Relaxed crystal structures

Nb9PdAs7 (P-6), relaxed in r2SCAN:
{"group": "P-6", "cell": {"a": 16.726, "c": 3.569}, "sites": [["Nb", "3j", 0.018, 0.4681, 0], ["Nb", "3j", 0.2064, 0.6707, 0], ["Nb", "3j", 0.3624, 0.34, 0], ["Nb", "3j", 0.4056, 0.1601, 0], ["Nb", "3j", 0.5782, 0.3786, 0], ["Nb", "3k", 0.0084, 0.3124, 0.5], ["Nb", "3k", 0.046, 0.1335, 0.5], ["Nb", "3k", 0.1312, 0.7787, 0.5], ["Nb", "3k", 0.2612, 0.1716, 0.5], ["Pd", "3k", 0.18, 0.5181, 0.5], ["As", "1a", 0, 0, 0], ["As", "1d", "1/3", "2/3", 0.5], ["As", "1f", "2/3", "1/3", 0.5], ["As", "3j", 0.0433, 0.8232, 0], ["As", "3j", 0.1396, 0.4005, 0], ["As", "3j", 0.2188, 0.0396, 0], ["As", "3k", 0.0706, 0.5986, 0.5], ["As", "3k", 0.4471, 0.2918, 0.5], ["As", "3k", 0.4902, 0.1122, 0.5]]}

NbVAs2 (P21/m), relaxed in r2SCAN:
{"group": "P2_1/m", "cell": {"a": 6.138, "b": 3.48, "c": 6.427, "beta": 90.04}, "sites": [["Nb", "2e", 0.0044, 0.25, 0.1942], ["V", "2e", 0.5086, 0.25, 0.2964], ["As", "2e", 0.218, 0.25, 0.572], ["As", "2e", 0.6956, 0.25, 0.9215]]}

NbMoAs2 (P21/m), relaxed in r2SCAN:
{"group": "P2_1/m", "cell": {"a": 6.127, "b": 3.473, "c": 6.454, "beta": 90.66}, "sites": [["Nb", "2e", 0.0135, 0.25, 0.1856], ["Mo", "2e", 0.5037, 0.25, 0.315], ["As", "2e", 0.2068, 0.25, 0.5789], ["As", "2e", 0.6855, 0.25, 0.9317]]}

TiNbAs2 (P21/m), relaxed in r2SCAN:
{"group": "P2_1/m", "cell": {"a": 6.295, "b": 3.578, "c": 6.367, "beta": 89.6}, "sites": [["Nb", "2e", 0.0036, 0.25, 0.1961], ["Ti", "2e", 0.5052, 0.25, 0.2892], ["As", "2e", 0.223, 0.25, 0.5791], ["As", "2e", 0.713, 0.25, 0.9129]]}

NbAs (Pnma), relaxed in r2SCAN:
{"group": "Pnma", "cell": {"a": 6.299, "b": 3.535, "c": 6.495}, "sites": [["Nb", "4c", 0.0059, 0.25, 0.1863], ["As", "4c", 0.2014, 0.25, 0.5779]]}

TiNb2MoAs4 (Pm), relaxed in r2SCAN:
{"group": "Pm", "cell": {"a": 6.187, "b": 3.481, "c": 6.46, "beta": 90.13}, "sites": [["Nb", "1a", 0.006, 0, 0.188], ["Nb", "1b", 0.9964, 0.5, 0.8128], ["Ti", "1a", 0.5077, 0, 0.316], ["Mo", "1b", 0.4964, 0.5, 0.6893], ["As", "1a", 0.2117, 0, 0.5787], ["As", "1b", 0.798, 0.5, 0.4293], ["As", "1a", 0.6954, 0, 0.9234], ["As", "1b", 0.31, 0.5, 0.0781]]}

Nb2AsP (Pmn21), relaxed in r2SCAN:
{"group": "Pmn2_1", "cell": {"a": 3.484, "b": 6.255, "c": 6.357}, "sites": [["Nb", "2a", 0, 0.7449, 0.19], ["As", "2a", 0, 0.9573, 0.5741], ["P", "2a", 0, 0.4616, 0.9152], ["Nb", "2a", 0, 0.2647, 0.305]]}

TiNbAsSe (Pmc21), relaxed in PBEsol:
{"group": "Pmc2_1", "cell": {"a": 3.437, "b": 6.309, "c": 6.348}, "sites": [["Nb", "2a", 0, 0.9437, 0.006], ["Se", "2a", 0, 0.3303, 0.2075], ["Ti", "2b", 0.5, 0.5605, 0.9936], ["As", "2b", 0.5, 0.1794, 0.791]]}

NbCrAs2 (P-3m1), relaxed in r2SCAN:
{"group": "P-3m1", "cell": {"a": 3.605, "c": 6.205}, "sites": [["Nb", "1a", 0, 0, 0], ["Cr", "1b", 0, 0, 0.5], ["As", "2d", "1/3", "2/3", 0.2639]]}

Nb2VCrAs4 (P2/m), relaxed in r2SCAN:
{"group": "P2/m", "cell": {"a": 6.088, "b": 3.546, "c": 6.401, "beta": 90.28}, "sites": [["Nb", "1a", 0, 0, 0], ["Nb", "1e", 0.5, 0.5, 0], ["V", "1c", 0, 0, 0.5], ["Cr", "1h", 0.5, 0.5, 0.5], ["As", "2m", 0.3361, 0, 0.2611], ["As", "2n", 0.1657, 0.5, 0.7396]]}

Nb5As4 (I4/m), relaxed in PBEsol:
{"group": "I4/m", "cell": {"a": 9.824, "c": 3.402}, "sites": [["Nb", "2a", 0, 0, 0], ["Nb", "8h", 0.3053, 0.3691, 0], ["As", "8h", 0.0529, 0.2839, 0]]}

Nb4MoAs4 (I4/m), relaxed in PBEsol:
{"group": "I4/m", "cell": {"a": 9.728, "c": 3.414}, "sites": [["Mo", "2a", 0, 0, 0], ["Nb", "8h", 0.3074, 0.3728, 0], ["As", "8h", 0.0536, 0.2838, 0]]}

ZrNb2MoAs4 (Pm), relaxed in r2SCAN:
{"group": "Pm", "cell": {"a": 6.345, "b": 3.538, "c": 6.522, "beta": 89.74}, "sites": [["Nb", "1a", 0.006, 0, 0.188], ["Nb", "1b", 0.9973, 0.5, 0.8126], ["Zr", "1a", 0.5118, 0, 0.3115], ["Mo", "1b", 0.4995, 0.5, 0.6939], ["As", "1a", 0.215, 0, 0.5905], ["As", "1b", 0.8117, 0.5, 0.438], ["As", "1a", 0.7086, 0, 0.9139], ["As", "1b", 0.2953, 0.5, 0.074]]}

NbVAsP (P21/m), relaxed in r2SCAN:
{"group": "P2_1/m", "cell": {"a": 6.372, "b": 3.395, "c": 5.956, "beta": 90.2}, "sites": [["Nb", "2e", -0.0028, 0.25, 0.2621], ["V", "2e", 0.5036, 0.25, 0.277], ["P", "2e", 0.2562, 0.25, 0.5818], ["As", "2e", 0.7322, 0.25, 0.9176]]}

Nb2AsP (Pmn21), relaxed in PBEsol:
{"group": "Pmn2_1", "cell": {"a": 3.365, "b": 6.085, "c": 6.506}, "sites": [["Nb", "2a", 0, 0.7457, 0.189], ["As", "2a", 0, 0.9454, 0.5654], ["P", "2a", 0, 0.4477, 0.9292], ["Nb", "2a", 0, 0.266, 0.3089]]}
